Relaxed structures from a DFT study of Si on N's site at the coherent twin boundary through the cations on (111) in TiN (Fm-3m)

They can include metastable forms and reference structures, such as a clean host or a free molecule. Learned potentials proposed many of the starting structures, and made any amorphous part.

A guest at one site (N125SiTi126), relaxed in r2SCAN:
252
Lattice="8.9782 0 0 -4.4891 7.7754 0 0 0 34.3876" pbc="T T T"
Ti 1.496 0.864 1.131
Ti 4.489 0.863 1.128
Ti 7.482 0.864 1.131
Ti 0 3.457 1.138
Ti 2.992 3.456 1.128
Ti 5.986 3.456 1.128
Ti -1.495 6.047 1.138
Ti 1.495 6.047 1.138
Ti 4.489 6.048 1.131
N 2.993 1.728 2.346
N 5.986 1.728 2.346
N -1.5 4.317 2.345
N 1.5 4.317 2.345
N 4.489 4.32 2.346
N 0 6.916 2.345
N 0 1.725 2.35
N -2.995 6.913 2.35
N 2.995 6.913 2.35
Ti 0 5.184 3.537
Ti 0 0 3.572
Ti 2.996 0.001 3.559
Ti 5.982 0.001 3.559
Ti 1.499 2.594 3.559
Ti 4.489 2.592 3.561
Ti 7.479 2.594 3.559
Ti 2.992 5.18 3.559
Ti 5.986 5.18 3.559
N 1.508 0.871 4.787
N 4.489 0.863 4.8
N 7.47 0.871 4.787
N 0 3.473 4.786
N 2.992 3.456 4.8
N 5.986 3.456 4.8
N -1.481 6.039 4.786
N 1.481 6.039 4.786
N 4.489 6.034 4.787
Ti 3 1.732 6.012
Ti 5.979 1.732 6.012
Ti 0 1.781 5.998
Ti -1.509 4.312 6.039
Ti 1.509 4.312 6.039
Ti 4.489 4.312 6.012
Ti -2.947 6.885 5.998
Ti 0 6.926 6.039
Ti 2.947 6.885 5.998
N 3.043 0.008 7.224
N 5.935 0.008 7.224
N 1.529 2.631 7.224
N 4.489 2.592 7.211
N 7.449 2.631 7.224
N 2.975 5.136 7.224
N 6.004 5.136 7.224
N 0 5.184 7.222
Si 0 0 7.515
Ti 4.489 0.881 8.528
Ti 3.008 3.447 8.528
Ti 5.971 3.447 8.528
Ti 0 3.472 8.53
Ti -1.483 6.04 8.53
Ti 1.483 6.04 8.53
Ti 1.73 0.999 8.582
Ti 7.248 0.999 8.582
Ti 4.489 5.778 8.582
N 0 0 9.793
N 0 5.184 9.82
N -1.497 2.627 9.851
N 1.497 2.627 9.851
N 4.489 2.592 9.851
N -2.962 5.166 9.851
N 2.962 5.166 9.851
N -1.465 7.758 9.851
N 1.465 7.758 9.851
Ti 0 1.714 11.02
Ti -1.497 4.319 11.024
Ti 1.497 4.319 11.024
Ti -3.005 6.918 11.02
Ti 0 6.912 11.024
Ti 3.005 6.918 11.02
Ti 3.001 1.733 11.052
Ti 5.977 1.733 11.052
Ti 4.489 4.31 11.052
N 1.496 0.863 12.243
N 7.483 0.863 12.243
N 0 3.453 12.247
N -1.499 6.049 12.247
N 1.499 6.049 12.247
N 4.489 6.049 12.243
N 4.489 0.862 12.257
N 2.991 3.457 12.257
N 5.987 3.457 12.257
Ti 0 0 13.47
Ti -1.494 2.59 13.481
Ti 1.494 2.59 13.481
Ti 4.489 2.592 13.494
Ti -2.993 5.187 13.481
Ti 0 5.184 13.492
Ti 2.993 5.187 13.481
Ti -1.499 7.774 13.481
Ti 1.499 7.774 13.481
N 0 1.726 14.696
N 2.992 1.728 14.697
N 5.986 1.728 14.697
N -1.497 4.319 14.696
N 1.497 4.319 14.696
N 4.489 4.32 14.697
N -2.994 6.912 14.696
N 0 6.912 14.696
N 2.994 6.912 14.696
Ti 1.498 0.865 15.911
Ti 4.489 0.862 15.913
Ti 7.48 0.865 15.911
Ti 0 3.458 15.911
Ti 2.991 3.457 15.913
Ti 5.987 3.457 15.913
Ti -1.495 6.046 15.911
Ti 1.495 6.046 15.911
Ti 4.489 6.046 15.911
N 0 0 17.133
N 2.991 -0.001 17.134
N 5.987 -0.001 17.134
N -1.495 2.591 17.134
N 1.495 2.591 17.134
N 4.489 2.592 17.133
N -2.993 5.185 17.134
N 0 5.184 17.133
N 2.993 5.185 17.134
Ti 0 1.728 18.357
Ti 2.994 1.728 18.356
Ti 5.985 1.728 18.356
Ti -1.497 4.319 18.355
Ti 1.497 4.319 18.355
Ti 4.489 4.319 18.356
Ti -2.993 6.911 18.357
Ti 0 6.912 18.355
Ti 2.993 6.911 18.357
N 1.497 0.864 19.569
N 4.489 0.864 19.571
N 7.481 0.864 19.569
N 0 3.456 19.57
N 2.993 3.456 19.571
N 5.986 3.456 19.571
N -1.496 6.047 19.57
N 1.496 6.047 19.57
N 4.489 6.047 19.569
Ti 0 0 20.783
Ti 2.991 0 20.783
Ti 5.987 0 20.783
Ti -1.496 2.591 20.783
Ti 1.496 2.591 20.783
Ti 4.489 2.592 20.783
Ti -2.993 5.185 20.783
Ti 0 5.184 20.783
Ti 2.993 5.185 20.783
N 0 1.728 22.019
N 2.993 1.728 22.018
N 5.985 1.728 22.018
N -1.496 4.32 22.018
N 1.496 4.32 22.018
N 4.489 4.32 22.018
N -2.992 6.911 22.019
N 0 6.911 22.018
N 2.992 6.911 22.019
Ti 1.496 0.864 23.235
Ti 4.489 0.864 23.236
Ti 7.482 0.864 23.235
Ti 0 3.456 23.237
Ti 2.993 3.456 23.236
Ti 5.986 3.456 23.236
Ti -1.496 6.048 23.237
Ti 1.496 6.048 23.237
Ti 4.489 6.048 23.235
N 0 0 24.423
N 2.993 0 24.423
N 5.986 0 24.423
N -1.497 2.592 24.423
N 1.497 2.592 24.423
N 4.489 2.592 24.423
N -2.993 5.183 24.423
N 0 5.184 24.423
N 2.993 5.183 24.423
Ti 0 1.728 25.716
Ti 2.993 1.728 25.716
Ti 5.986 1.728 25.716
Ti -1.496 4.32 25.715
Ti 1.496 4.32 25.715
Ti 4.489 4.32 25.716
Ti -2.993 6.911 25.716
Ti 0 6.912 25.715
Ti 2.993 6.911 25.716
N 0 0 27.007
N 2.993 0 27.008
N 5.986 0 27.008
N -1.496 2.592 27.008
N 1.496 2.592 27.008
N 4.489 2.592 27.007
N -2.993 5.184 27.008
N 0 5.184 27.007
N 2.993 5.184 27.008
Ti 1.496 0.864 28.195
Ti 4.489 0.864 28.193
Ti 7.482 0.864 28.195
Ti 0 3.456 28.193
Ti 2.993 3.456 28.193
Ti 5.986 3.456 28.193
Ti -1.496 6.047 28.193
Ti 1.496 6.047 28.193
Ti 4.489 6.048 28.195
N 0 1.728 29.412
N 2.993 1.728 29.412
N 5.985 1.728 29.412
N -1.497 4.32 29.412
N 1.497 4.32 29.412
N 4.489 4.319 29.412
N -2.992 6.911 29.412
N 0 6.912 29.412
N 2.992 6.911 29.412
Ti 0 0 30.649
Ti -1.495 2.591 30.648
Ti 1.495 2.591 30.648
Ti 4.489 2.592 30.649
Ti -2.993 5.186 30.648
Ti 0 5.184 30.649
Ti 2.993 5.186 30.648
Ti -1.498 7.774 30.648
Ti 1.498 7.774 30.648
N 1.497 0.864 31.861
N 4.489 0.864 31.859
N 7.481 0.864 31.861
N 0 3.456 31.861
N 2.992 3.456 31.859
N 5.986 3.456 31.859
N -1.496 6.047 31.861
N 1.496 6.047 31.861
N 4.489 6.047 31.861
Ti 0 1.727 33.074
Ti 2.994 1.729 33.074
Ti 5.984 1.729 33.074
Ti -1.498 4.319 33.073
Ti 1.498 4.319 33.073
Ti 4.489 4.318 33.074
Ti -2.993 6.912 33.074
Ti 0 6.914 33.073
Ti 2.993 6.912 33.074
N 0 0 34.298
N 2.992 -0.001 34.296
N 5.986 -0.001 34.296
N -1.495 2.591 34.296
N 1.495 2.591 34.296
N 4.489 2.592 34.297
N -2.993 5.185 34.296
N 0 5.184 34.294
N 2.993 5.185 34.296

A guest at one site (N125SiTi126), relaxed in r2SCAN:
252
Lattice="8.9782 0 0 -4.4891 7.7754 0 0 0 34.3876" pbc="T T T"
Ti 1.496 0.864 1.121
Ti 4.496 0.874 1.111
Ti 7.475 0.874 1.111
Ti -0.012 3.457 1.111
Ti 3.005 3.457 1.111
Ti 5.985 3.456 1.13
Ti -1.502 6.036 1.111
Ti 1.496 6.048 1.114
Ti 4.494 6.036 1.111
N -0.015 1.736 2.324
N 3.007 1.736 2.324
N 5.985 1.728 2.349
N -1.496 4.32 2.349
N 4.489 4.32 2.349
N 1.496 4.36 2.303
N -2.993 6.895 2.324
N 0.035 6.891 2.303
N 2.958 6.891 2.303
Ti 1.496 2.722 3.482
Ti -1.384 7.71 3.482
Ti 4.377 7.71 3.482
Ti 4.494 2.595 3.57
Ti 7.477 2.595 3.57
Ti 0.001 5.184 3.571
Ti 2.992 5.184 3.571
Ti 5.985 5.178 3.57
Ti 1.496 7.774 3.571
Si 1.496 0.864 4.817
N 4.513 0.867 4.823
N 7.458 0.867 4.823
N -0.015 3.475 4.823
N 3.007 3.475 4.823
N 5.985 3.456 4.822
N -1.487 6.025 4.823
N 1.496 6.048 4.817
N 4.479 6.025 4.823
Ti 5.985 1.721 6.04
Ti -1.49 4.323 6.04
Ti 1.496 4.327 6.046
Ti 4.483 4.323 6.04
Ti 0.007 6.908 6.046
Ti 2.986 6.908 6.046
Ti -0.101 1.786 6.176
Ti 3.093 1.786 6.176
Ti -2.993 6.795 6.176
N 0.001 5.184 7.248
N 2.992 5.184 7.248
N 1.496 7.774 7.248
N 1.496 2.616 7.278
N 4.535 2.618 7.291
N 7.436 2.618 7.291
N 5.985 5.13 7.291
N -1.475 7.763 7.278
N 4.468 7.763 7.278
Ti 1.496 6.048 8.546
Ti 1.496 0.864 8.563
Ti 4.495 0.854 8.564
Ti 7.476 0.854 8.564
Ti 0.005 3.466 8.564
Ti 2.987 3.466 8.564
Ti 5.985 3.456 8.556
Ti -1.485 6.047 8.564
Ti 4.478 6.047 8.564
N 0.002 5.185 9.846
N 2.991 5.185 9.846
N 1.496 7.773 9.846
N 0 0 9.855
N 2.992 0 9.855
N -1.492 2.589 9.859
N 1.496 2.591 9.855
N 4.485 2.589 9.859
N -2.993 5.189 9.859
Ti 0.002 1.727 11.041
Ti 2.991 1.727 11.041
Ti 5.985 1.729 11.041
Ti -1.497 4.319 11.041
Ti 1.496 4.322 11.035
Ti 4.49 4.319 11.041
Ti -2.993 6.913 11.041
Ti 0.002 6.91 11.035
Ti 2.991 6.91 11.035
N 1.496 0.864 12.257
N 4.489 0.863 12.255
N 7.482 0.863 12.255
N 0.001 3.456 12.255
N 2.992 3.456 12.255
N 5.985 3.456 12.255
N -1.496 6.048 12.255
N 1.496 6.048 12.255
N 4.489 6.048 12.255
Ti 0 0 13.49
Ti 2.993 0 13.49
Ti 5.985 0 13.489
Ti -1.497 2.592 13.49
Ti 1.496 2.592 13.49
Ti 4.49 2.592 13.49
Ti -2.993 5.182 13.49
Ti 0 5.183 13.489
Ti 2.993 5.183 13.489
N 0 1.728 14.701
N 2.993 1.728 14.701
N 5.985 1.727 14.701
N -1.496 4.32 14.701
N 1.496 4.32 14.7
N 4.488 4.32 14.701
N -2.993 6.911 14.701
N 0 6.911 14.7
N 2.992 6.911 14.7
Ti 1.496 0.864 15.914
Ti 4.489 0.864 15.914
Ti 7.482 0.864 15.914
Ti 0 3.455 15.914
Ti 2.993 3.455 15.914
Ti 5.985 3.456 15.912
Ti -1.497 6.048 15.914
Ti 1.496 6.048 15.913
Ti 4.489 6.048 15.914
N 0 0 17.135
N 2.993 0 17.135
N 5.985 0 17.135
N -1.497 2.592 17.135
N 1.496 2.592 17.135
N 4.489 2.592 17.135
N -2.993 5.183 17.135
N 0 5.184 17.135
N 2.993 5.184 17.135
Ti 0 1.728 18.356
Ti 2.993 1.728 18.356
Ti 5.985 1.728 18.357
Ti -1.496 4.32 18.357
Ti 1.496 4.32 18.356
Ti 4.489 4.32 18.357
Ti -2.993 6.912 18.356
Ti 0 6.911 18.356
Ti 2.993 6.911 18.356
N 1.496 0.864 19.569
N 4.489 0.864 19.569
N 7.482 0.864 19.569
N 0 3.456 19.569
N 2.993 3.456 19.569
N 5.985 3.456 19.569
N -1.497 6.048 19.569
N 1.496 6.048 19.569
N 4.489 6.048 19.569
Ti 0 0 20.78
Ti 2.993 0 20.78
Ti 5.985 0 20.78
Ti -1.496 2.592 20.78
Ti 1.496 2.592 20.78
Ti 4.489 2.592 20.78
Ti -2.993 5.184 20.78
Ti 0 5.183 20.78
Ti 2.993 5.183 20.78
N 0 1.728 22.015
N 2.993 1.728 22.015
N 5.985 1.728 22.015
N -1.496 4.32 22.015
N 1.496 4.32 22.015
N 4.489 4.32 22.015
N -2.993 6.911 22.015
N 0 6.911 22.015
N 2.993 6.911 22.015
Ti 1.496 0.864 23.232
Ti 4.489 0.864 23.231
Ti 7.482 0.864 23.231
Ti 0 3.456 23.231
Ti 2.993 3.456 23.231
Ti 5.985 3.456 23.23
Ti -1.496 6.048 23.231
Ti 1.496 6.048 23.231
Ti 4.489 6.048 23.231
N 0 0 24.417
N 2.993 0 24.417
N 5.985 0 24.417
N -1.497 2.592 24.417
N 1.496 2.592 24.417
N 4.489 2.592 24.417
N -2.993 5.183 24.417
N 0 5.184 24.417
N 2.993 5.184 24.417
Ti 0 1.728 25.708
Ti 2.993 1.728 25.708
Ti 5.985 1.728 25.708
Ti -1.497 4.32 25.708
Ti 1.496 4.32 25.708
Ti 4.489 4.32 25.708
Ti -2.993 6.911 25.708
Ti 0 6.911 25.708
Ti 2.993 6.911 25.708
N 0 0 26.999
N 2.993 0 26.999
N 5.985 0 26.999
N -1.496 2.592 26.999
N 1.496 2.592 26.999
N 4.489 2.592 26.999
N -2.993 5.183 26.999
N 0 5.184 26.999
N 2.993 5.184 26.999
Ti 1.496 0.864 28.183
Ti 4.489 0.864 28.183
Ti 7.482 0.864 28.183
Ti 0 3.456 28.183
Ti 2.993 3.456 28.183
Ti 5.985 3.456 28.182
Ti -1.496 6.047 28.183
Ti 1.496 6.048 28.184
Ti 4.489 6.047 28.183
N 0.001 1.728 29.4
N 2.992 1.728 29.4
N 5.985 1.729 29.401
N -1.497 4.319 29.401
N 1.496 4.319 29.4
N 4.49 4.319 29.401
N -2.993 6.912 29.4
N -0.001 6.912 29.4
N 2.994 6.912 29.4
Ti 0 0 30.636
Ti 2.993 0 30.636
Ti -1.495 2.591 30.637
Ti 1.496 2.592 30.636
Ti 4.488 2.591 30.637
Ti -2.993 5.185 30.637
Ti 0.002 5.184 30.635
Ti 2.991 5.184 30.635
Ti 1.496 7.774 30.635
N 1.496 0.864 31.847
N 4.49 0.865 31.846
N 7.481 0.865 31.846
N -0.001 3.456 31.846
N 2.994 3.456 31.846
N 5.985 3.456 31.843
N -1.497 6.047 31.846
N 1.496 6.048 31.847
N 4.49 6.047 31.846
Ti 0.002 1.727 33.062
Ti 2.991 1.727 33.062
Ti 5.985 1.732 33.058
Ti -1.5 4.318 33.058
Ti 1.496 4.316 33.053
Ti 4.492 4.318 33.058
Ti -2.993 6.914 33.062
Ti -0.003 6.913 33.053
Ti 2.996 6.913 33.053
N 5.985 0.003 34.272
N 1.496 2.593 34.285
N 4.492 2.594 34.281
N 7.479 2.594 34.281
N -0.003 5.182 34.272
N 2.996 5.182 34.272
N 5.985 5.18 34.281
N -1.495 7.775 34.285
N 4.488 7.775 34.285

A guest at one site (N125SiTi126), relaxed in r2SCAN:
252
Lattice="8.9782 0 0 -4.4891 7.7754 0 0 0 34.3876" pbc="T T T"
Ti 1.385 0.8 1.046
Ti 4.601 0.8 1.046
Ti 2.993 3.584 1.046
Ti 7.482 0.867 1.144
Ti -0.006 3.459 1.138
Ti 5.991 3.459 1.138
Ti -1.496 6.041 1.138
Ti 1.494 6.046 1.144
Ti 4.492 6.046 1.144
N -0.028 1.728 2.368
Si 2.993 1.728 2.369
N 6.013 1.728 2.368
N -1.496 4.32 2.371
N 1.483 4.344 2.368
N 4.503 4.344 2.368
N -3.007 6.888 2.368
N 0.014 6.888 2.368
N 2.993 6.911 2.365
Ti 7.482 2.59 3.591
Ti 0.002 5.185 3.591
Ti 2.993 5.19 3.596
Ti 5.984 5.185 3.591
Ti 1.502 7.772 3.596
Ti 4.484 7.772 3.596
Ti 1.384 2.657 3.687
Ti 4.601 2.657 3.687
Ti -1.496 7.646 3.687
N 7.482 0.864 4.842
N 1.496 6.047 4.842
N 4.489 6.047 4.842
N 1.478 0.854 4.868
N 4.507 0.854 4.868
N -0.036 3.476 4.883
N 2.993 3.476 4.868
N 6.021 3.476 4.883
N -1.496 6.006 4.883
Ti -0.005 1.719 6.081
Ti 2.993 1.728 6.072
Ti 5.99 1.719 6.081
Ti -1.496 4.32 6.084
Ti 1.502 4.328 6.081
Ti 4.484 4.328 6.081
Ti -3.002 6.912 6.081
Ti 0.01 6.912 6.081
Ti 2.993 6.911 6.058
N 2.993 0 7.26
N 1.496 2.592 7.26
N 4.489 2.592 7.26
N 7.482 2.585 7.273
N 0.006 5.187 7.273
N 2.993 5.189 7.264
N 5.98 5.187 7.273
N 1.501 7.773 7.264
N 4.485 7.773 7.264
Ti 1.498 0.865 8.555
Ti 4.488 0.865 8.555
Ti 7.482 0.862 8.557
Ti 0.001 3.455 8.558
Ti 2.993 3.454 8.555
Ti 5.985 3.455 8.558
Ti -1.496 6.048 8.558
Ti 1.498 6.049 8.557
Ti 4.487 6.049 8.557
N 0 0 9.847
N 2.993 0 9.845
N 5.986 0 9.847
N -1.496 2.591 9.849
N 1.497 2.592 9.845
N 4.489 2.592 9.845
N -2.993 5.184 9.849
N 0 5.184 9.849
N 2.993 5.184 9.847
Ti 0 1.728 11.03
Ti 2.993 1.728 11.031
Ti 5.985 1.728 11.03
Ti -1.496 4.32 11.033
Ti 1.497 4.32 11.03
Ti 4.489 4.32 11.03
Ti -2.993 6.912 11.03
Ti 0 6.912 11.03
Ti 2.993 6.911 11.034
N 1.497 0.864 12.248
N 4.489 0.864 12.248
N 7.482 0.864 12.248
N 0 3.455 12.248
N 2.993 3.455 12.248
N 5.985 3.455 12.248
N -1.496 6.048 12.248
N 1.496 6.047 12.248
N 4.489 6.047 12.248
Ti 0 0 13.484
Ti 2.993 0 13.484
Ti 5.986 0 13.484
Ti -1.496 2.591 13.484
Ti 1.496 2.592 13.484
Ti 4.489 2.592 13.484
Ti -2.993 5.184 13.484
Ti 0 5.184 13.484
Ti 2.993 5.184 13.484
N 0 1.728 14.694
N 2.993 1.728 14.694
N 5.985 1.728 14.694
N -1.496 4.32 14.694
N 1.496 4.32 14.694
N 4.489 4.32 14.694
N -2.993 6.912 14.694
N 0 6.912 14.694
N 2.993 6.911 14.694
Ti 1.497 0.864 15.906
Ti 4.489 0.864 15.906
Ti 7.482 0.864 15.906
Ti 0 3.456 15.906
Ti 2.993 3.455 15.906
Ti 5.986 3.456 15.906
Ti -1.496 6.047 15.906
Ti 1.496 6.047 15.906
Ti 4.489 6.047 15.906
N 0 0 17.128
N 2.993 0 17.128
N 5.986 0 17.128
N -1.496 2.592 17.128
N 1.496 2.592 17.128
N 4.489 2.592 17.128
N -2.993 5.184 17.128
N 0 5.184 17.128
N 2.993 5.184 17.128
Ti 0 1.728 18.35
Ti 2.993 1.728 18.35
Ti 5.985 1.728 18.35
Ti -1.496 4.32 18.35
Ti 1.496 4.32 18.35
Ti 4.489 4.32 18.35
Ti -2.993 6.911 18.35
Ti 0 6.911 18.35
Ti 2.993 6.911 18.351
N 1.496 0.864 19.562
N 4.489 0.864 19.562
N 7.482 0.864 19.562
N 0 3.456 19.562
N 2.993 3.456 19.562
N 5.985 3.456 19.562
N -1.496 6.048 19.562
N 1.496 6.048 19.562
N 4.489 6.048 19.562
Ti 0 0 20.772
Ti 2.993 0 20.772
Ti 5.985 0 20.772
Ti -1.496 2.592 20.772
Ti 1.496 2.592 20.772
Ti 4.489 2.592 20.772
Ti -2.993 5.184 20.772
Ti 0 5.184 20.772
Ti 2.993 5.183 20.772
N 0 1.728 22.008
N 2.993 1.728 22.008
N 5.986 1.728 22.008
N -1.496 4.32 22.008
N 1.496 4.32 22.008
N 4.489 4.32 22.008
N -2.993 6.911 22.008
N 0 6.911 22.008
N 2.993 6.911 22.008
Ti 1.496 0.864 23.226
Ti 4.489 0.864 23.226
Ti 7.482 0.864 23.226
Ti 0 3.456 23.225
Ti 2.993 3.456 23.226
Ti 5.985 3.456 23.225
Ti -1.496 6.048 23.225
Ti 1.496 6.047 23.226
Ti 4.489 6.047 23.226
N 0 0 24.41
N 2.993 0 24.409
N 5.986 0 24.41
N -1.496 2.592 24.41
N 1.496 2.592 24.409
N 4.489 2.592 24.409
N -2.993 5.184 24.41
N 0 5.184 24.41
N 2.993 5.184 24.41
Ti 0 1.728 25.699
Ti 2.993 1.728 25.699
Ti 5.985 1.728 25.699
Ti -1.496 4.32 25.699
Ti 1.496 4.319 25.699
Ti 4.489 4.319 25.699
Ti -2.992 6.912 25.699
Ti 0 6.912 25.699
Ti 2.993 6.911 25.701
N 0 0 26.992
N 2.993 0.001 26.991
N 5.985 0 26.992
N -1.496 2.592 26.991
N 1.497 2.591 26.991
N 4.489 2.591 26.991
N -2.993 5.184 26.991
N 0 5.184 26.991
N 2.993 5.183 26.992
Ti 1.496 0.864 28.177
Ti 4.489 0.864 28.177
Ti 7.482 0.864 28.177
Ti 0 3.456 28.179
Ti 2.993 3.456 28.177
Ti 5.985 3.456 28.179
Ti -1.496 6.048 28.179
Ti 1.496 6.047 28.177
Ti 4.489 6.047 28.177
N 0 1.729 29.393
N 2.993 1.728 29.395
N 5.985 1.729 29.393
N -1.496 4.32 29.391
N 1.496 4.319 29.393
N 4.49 4.319 29.393
N -2.992 6.911 29.393
N -0.001 6.911 29.393
N 2.993 6.911 29.392
Ti 0.001 0.001 30.626
Ti 2.993 0.001 30.631
Ti 5.984 0.001 30.626
Ti -1.496 2.594 30.626
Ti 1.497 2.591 30.631
Ti 4.489 2.591 30.631
Ti -2.99 5.182 30.626
Ti -0.002 5.182 30.626
Ti 2.993 5.182 30.626
N 1.496 0.864 31.844
N 4.49 0.864 31.844
N 7.482 0.869 31.831
N -0.004 3.458 31.84
N 2.993 3.456 31.844
N 5.989 3.458 31.84
N -1.496 6.043 31.84
N 1.492 6.045 31.831
N 4.493 6.045 31.831
Ti 2.993 6.911 33.047
Ti -0.006 1.735 33.051
Ti 2.993 1.728 33.06
Ti 5.991 1.735 33.051
Ti -1.496 4.32 33.068
Ti 1.487 4.321 33.051
Ti 4.498 4.321 33.051
Ti -2.989 6.903 33.051
Ti -0.004 6.903 33.051
N -1.496 2.592 34.294
N 1.479 2.602 34.268
N 4.506 2.602 34.268
N -2.992 5.183 34.294
N -0.001 5.183 34.294
N 2.993 5.227 34.252
N -1.496 7.756 34.268
N 1.534 7.754 34.252
N 4.452 7.754 34.252
